Relaxed structures from a DFT study of the aqueous equilibrium [MoO2(OH)(H2O)3]⁺ ⇌ [MoO2(OH)2(H2O)] + H2O + H⁺

They can include metastable forms and fragments. Learned potentials proposed many of the starting structures.

A dissolved species (7 H, 1 Mo and 6 O atoms, charge +1, singlet), relaxed in B3LYP-D4 in a continuum of water:
14
pbc="F F F"
Mo 0.061 -1.047 0.026
O -0.549 0.56 -1.502
O -0.518 0.745 1.314
O 0.589 -1.742 1.476
O 0.687 -2.025 -1.207
O -1.768 -1.467 -0.061
O 1.871 0.178 -0.132
H -0.014 1.368 -1.577
H -1.474 0.855 -1.446
H -0.652 1.621 0.915
H -0.021 0.885 2.137
H -2.32 -1.308 0.726
H 1.903 1.019 0.358
H 2.205 0.359 -1.028

A dissolved species (5 H, 1 Mo and 5 O atoms, charge +1, singlet), relaxed in B3LYP-D4 in a continuum of water:
11
pbc="F F F"
Mo -0.202 0.193 -0.819
O 1.038 -0.243 0.89
O 1.401 0.877 -1.501
O -1.281 1.486 -0.915
O -0.604 -0.942 -2
O -1.542 -0.802 0.577
H 1.905 0.192 0.982
H 0.687 -0.426 1.779
H 1.729 1.745 -1.202
H -1.366 -1.734 0.801
H -1.765 -0.345 1.408

A dissolved species (7 H, 1 Mo and 6 O atoms, charge +1, singlet), relaxed in B3LYP-D4 in a continuum of water:
14
pbc="F F F"
Mo -0.062 -0.576 0.875
O -1.838 0.386 0.029
O 1.766 -0.903 1.161
O -0.552 -0.008 2.392
O -0.742 -2.119 0.723
O 0.355 -0.754 -1.367
O 0.728 1.5 0.292
H -2.091 1.249 0.402
H -1.907 0.464 -0.939
H 2.218 -1.543 0.582
H -0.238 -1.318 -1.891
H 0.533 0.038 -1.901
H 0.196 2.065 -0.294
H 1.633 1.52 -0.063

A dissolved species (5 H, 1 Mo and 5 O atoms, charge +1, singlet), relaxed in B3LYP-D4 in a continuum of water:
11
pbc="F F F"
Mo 0.011 -0.289 -0.863
O 1.079 -1.055 0.793
O -0.916 0.741 0.902
O 1.231 -0.928 -1.846
O -0.228 1.381 -1.664
O -1.346 -1.25 -1.117
H 0.969 -0.748 1.711
H 1.975 -1.422 0.683
H -0.459 1.507 1.289
H -1.247 0.206 1.645
H -1.07 1.857 -1.534

A dissolved species with 12 outer waters (31 H, 1 Mo and 18 O atoms, charge +1, singlet), relaxed in B3LYP-D4 in a continuum of water:
50
pbc="F F F"
Mo 0.444 -1.981 1.053
O -0.52 -1.926 -1.007
O -0.77 -0.007 1.064
O 1.078 -1.496 2.566
O 1.341 -3.357 0.62
O -1.189 -2.795 1.488
O 1.76 -0.679 0.045
H -0.15 -1.286 -1.643
H -1.522 -1.819 -1.034
H -0.807 0.475 0.198
H -0.446 0.658 1.738
H -2.005 -2.265 1.684
H 1.938 0.238 0.474
H 1.636 -0.528 -0.941
O 1.717 -2.383 -4.077
H 1.193 -3.077 -3.605
H 1.329 -2.331 -4.964
O 0.282 -4.158 -2.534
H -0.086 -3.479 -1.928
H -0.49 -4.545 -2.974
O -0.763 1.378 -1.288
H -0.257 0.824 -1.919
H -1.611 1.565 -1.72
O 0.148 1.73 2.852
H 0.264 1.246 3.704
H -0.363 2.554 3.038
O -1.26 4.041 3.333
H -0.864 4.81 2.894
H -2.169 4.009 2.993
O 0.652 -0.021 4.904
H 0.811 -0.665 4.182
H -0.132 -0.354 5.368
O -3.143 -1.727 -1.059
H -3.387 -1.438 -0.151
H -3.462 -1.024 -1.646
O 2.68 1.995 -2.993
H 2.515 2.421 -3.848
H 2.227 2.565 -2.327
O 2.236 1.619 1.091
H 1.968 2.263 0.394
H 1.551 1.726 1.795
O -3.227 -1.031 1.61
H -2.483 -0.389 1.545
H -3.799 -0.74 2.336
O 1.216 -0.234 -2.501
H 1.425 -0.966 -3.14
H 1.762 0.552 -2.77
O 1.271 3.194 -0.961
H 0.418 2.709 -1.071
H 1.044 4.131 -0.864

A dissolved species with 12 outer waters (31 H, 1 Mo and 18 O atoms, charge +1, singlet), relaxed in B3LYP-D4 in a continuum of water:
50
pbc="F F F"
Mo 0.803 -1.147 1.653
O -0.393 -0.849 -0.246
O -0.599 0.583 2.106
O 1.51 -0.82 3.178
O 1.865 -2.254 0.897
O -0.621 -2.259 2.071
O 1.868 0.437 0.755
H -0.21 -0.058 -0.816
H -1.392 -0.884 -0.137
H -0.846 1.216 1.381
H -0.261 1.134 2.85
H -1.56 -1.989 2.342
H 1.778 1.394 1.053
H 2.188 0.387 -0.2
O 2.488 -2.486 -1.858
H 2.37 -2.542 -0.887
H 1.588 -2.666 -2.201
O 1.754 2.893 1.669
H 1.011 3.38 1.28
H 1.469 2.689 2.588
O -0.346 -2.616 -2.419
H -0.375 -2.019 -3.182
H -0.333 -2.018 -1.637
O -3.111 -1.656 2.516
H -3.237 -0.85 3.039
H -3.237 -1.382 1.571
O -3.026 -1.019 -0.101
H -3.201 -1.692 -0.804
H -3.401 -0.154 -0.402
O 5.09 1.249 -2.353
H 5.092 1.814 -3.142
H 5.435 1.818 -1.646
O -1.292 2.324 0.145
H -0.708 2.107 -0.619
H -1.145 3.262 0.341
O 2.619 0.243 -1.735
H 3.509 0.602 -1.97
H 2.639 -0.736 -1.891
O 0.88 1.805 4.059
H 1.308 0.93 4.137
H 0.675 2.093 4.962
O 0.133 1.243 -1.912
H 1.084 0.989 -2.024
H -0.281 1.157 -2.784
O -3.115 -3.025 -1.973
H -2.165 -2.974 -2.226
H -3.603 -2.865 -2.795
O -3.814 1.528 -0.65
H -2.941 1.912 -0.4
H -3.941 1.771 -1.58

A dissolved species with 12 outer waters (31 H, 1 Mo and 18 O atoms, charge +1, singlet), relaxed in B3LYP-D4 in a continuum of water:
50
pbc="F F F"
Mo 0.556 -2.262 1.16
O -0.183 -1.138 -0.66
O 0.223 -0.094 1.978
O 1.299 -2.63 2.643
O 0.767 -3.646 0.204
O -1.304 -2.448 1.543
O 2.298 -1.273 0.541
H 0.432 -0.448 -1.024
H -1.105 -0.741 -0.594
H -0.745 0.209 2.048
H 0.658 0.569 1.417
H -1.707 -1.922 2.254
H 2.915 -0.918 1.274
H 2.267 -0.616 -0.22
O -3.255 -2.932 -0.4
H -2.588 -2.885 0.321
H -4.055 -3.284 0.018
O 2.182 -1.097 -3.797
H 1.978 -0.638 -4.625
H 1.403 -1.682 -3.624
O -0.731 2.475 -0.622
H -0.577 1.566 -0.321
H 0.145 2.777 -0.954
O -2.267 0.647 2.078
H -2.248 1.631 2.02
H -2.534 0.348 1.176
O -2.03 3.381 1.635
H -1.427 3.818 2.255
H -1.489 3.203 0.829
O -2.897 1.843 -2.231
H -2.082 2.182 -1.793
H -2.637 1.665 -3.147
O 1.889 0.302 -1.501
H 2.073 -0.085 -2.396
H 1.937 1.282 -1.563
O 0.059 -2.673 -3.007
H -0.745 -2.564 -3.537
H -0.131 -2.212 -2.161
O 3.823 -0.46 2.447
H 4.346 0.32 2.207
H 3.196 -0.155 3.154
O 1.804 3.074 -1.565
H 1.878 3.505 -2.432
H 2.419 3.556 -0.988
O 1.864 0.193 4.217
H 1.17 0.133 3.522
H 1.841 1.113 4.52
O -2.657 -0.255 -0.481
H -2.899 0.375 -1.2
H -3.127 -1.108 -0.618

A dissolved species with 12 outer waters (31 H, 1 Mo and 18 O atoms, charge +1, singlet), relaxed in B3LYP-D4 in a continuum of water:
50
pbc="F F F"
Mo -0.187 -1.615 -0.365
O -0.902 -0.111 -1.856
O -1.077 -0.05 0.967
O 0.295 -2.356 1.103
O 0.645 -2.462 -1.597
O -1.925 -2.247 -0.57
O 1.422 -0.231 -0.303
H -0.361 0.677 -2.118
H -1.848 0.197 -1.788
H -1.462 0.815 0.673
H -0.65 0.115 1.841
H -2.553 -2.266 0.225
H 1.452 0.574 0.31
H 1.933 -0.011 -1.141
O 2.698 0.396 -2.513
H 2.576 -0.38 -3.116
H 3.667 0.574 -2.442
O -1.387 -2.408 3.322
H -0.711 -2.377 2.609
H -1.281 -1.568 3.796
O 0.583 2.03 -2.627
H 1.453 1.558 -2.694
H 0.386 2.368 -3.514
O -3.485 -2.382 1.531
H -2.821 -2.353 2.263
H -4.012 -1.574 1.633
O -2.151 2.347 0.333
H -2.565 2.791 1.088
H -1.369 2.9 0.076
O 2.08 -1.856 -3.918
H 1.475 -1.693 -4.657
H 1.507 -2.171 -3.185
O 0.149 0.606 3.307
H 0.683 -0.061 3.766
H -0.395 1.019 3.996
O -3.384 0.829 -1.562
H -3.094 1.509 -0.908
H -3.705 1.328 -2.329
O 0.163 3.521 -0.409
H 0.363 3.086 -1.276
H 0.303 4.471 -0.537
O 1.615 1.854 1.247
H 1.092 2.544 0.777
H 1.1 1.606 2.043
O 5.386 0.883 -2.291
H 5.668 0.964 -1.366
H 5.652 1.722 -2.7
O -1.149 -4.727 4.858
H -0.666 -4.495 5.665
H -1.205 -3.886 4.351

A dissolved species with 12 outer waters (31 H, 1 Mo and 18 O atoms, charge +1, singlet), relaxed in B3LYP-D4 in a continuum of water:
50
pbc="F F F"
Mo 0.308 -1.952 -0.606
O -0.803 -0.004 -1.129
O 0.533 -0.605 1.241
O 1.416 -3.021 0.115
O 0.052 -2.518 -2.191
O -1.321 -2.461 0.189
O 1.875 -0.693 -1.243
H -0.294 0.804 -0.951
H -1.713 0.139 -0.716
H -0.309 -0.188 1.561
H 0.865 -1.128 2.021
H -1.378 -2.521 1.195
H 2.425 -0.248 -0.527
H 1.77 -0.047 -2.028
O 1.676 0.947 -3.221
H 1.645 1.836 -2.8
H 0.775 0.797 -3.592
O -1.829 0.229 2.268
H -2.432 0.337 1.489
H -1.923 1.029 2.804
O 3.945 -1.821 2.208
H 3.805 -0.981 1.715
H 4.669 -1.637 2.825
O 3.101 0.425 0.788
H 3.37 1.356 0.567
H 2.224 0.481 1.212
O -3.871 -2.233 -0.775
H -4.465 -2.737 -0.199
H -2.962 -2.445 -0.457
O -4.692 2.365 -1.076
H -4.719 3.136 -0.487
H -4.341 2.71 -1.912
O 1.457 -2.063 3.308
H 2.399 -2.055 2.997
H 1.462 -1.566 4.14
O -1.459 -2.485 2.832
H -1.664 -1.524 2.859
H -0.519 -2.537 3.087
O 3.769 2.912 -0.031
H 3.042 3.148 -0.654
H 3.76 3.608 0.644
O -0.911 0.26 -3.928
H -1.044 0.119 -2.965
H -1.502 0.992 -4.159
O -3.183 0.309 -0.073
H -3.628 -0.54 -0.312
H -3.732 1.047 -0.434
O 1.696 3.367 -1.837
H 0.854 3.5 -1.371
H 1.799 4.158 -2.39

A dissolved species with 12 outer waters (31 H, 1 Mo and 18 O atoms, charge +1, singlet), relaxed in B3LYP-D4 in a continuum of water:
50
pbc="F F F"
Mo -0.197 -2.069 -0.59
O -1.096 -0.461 -1.875
O -0.743 -0.46 0.791
O 0.62 -2.786 0.732
O 0.305 -2.939 -1.978
O -1.935 -2.699 -0.408
O 1.505 -0.76 -0.895
H -0.68 0.437 -1.881
H -1.281 -0.702 -2.827
H -1.17 0.413 0.595
H -0.291 -0.385 1.677
H -2.417 -2.612 0.483
H 1.59 0.077 -0.364
H 1.699 -0.503 -1.848
O 1.84 1.66 0.19
H 1.392 1.986 1.014
H 2.753 1.98 0.224
O -1.712 2.027 0.452
H -2.66 2.207 0.361
H -1.299 2.237 -0.418
O 0.334 2.437 2.305
H 0.443 3.326 2.72
H -0.498 2.46 1.786
O 2.048 -0.062 -3.381
H 1.703 -0.802 -3.935
H 1.472 0.692 -3.581
O -3.177 -2.533 1.876
H -3.803 -1.793 1.863
H -2.539 -2.323 2.608
O 0.465 -0.152 3.148
H 0.502 0.827 3.028
H 1.354 -0.511 2.91
O -0.08 2.063 -1.724
H 0.734 2.053 -1.167
H 0.09 2.664 -2.464
O -1.582 -1.116 -4.414
H -1.681 -0.335 -4.98
H -0.721 -1.519 -4.675
O 2.67 -1.508 2.226
H 3.203 -0.991 1.603
H 2.068 -2.032 1.658
O 0.907 -2.259 -4.572
H 1.3 -2.909 -5.174
H 0.771 -2.716 -3.712
O -1.383 -2.076 3.862
H -1.775 -1.871 4.724
H -0.751 -1.342 3.683
O 0.751 4.879 3.502
H 0.972 5.575 2.863
H -0.019 5.225 3.981
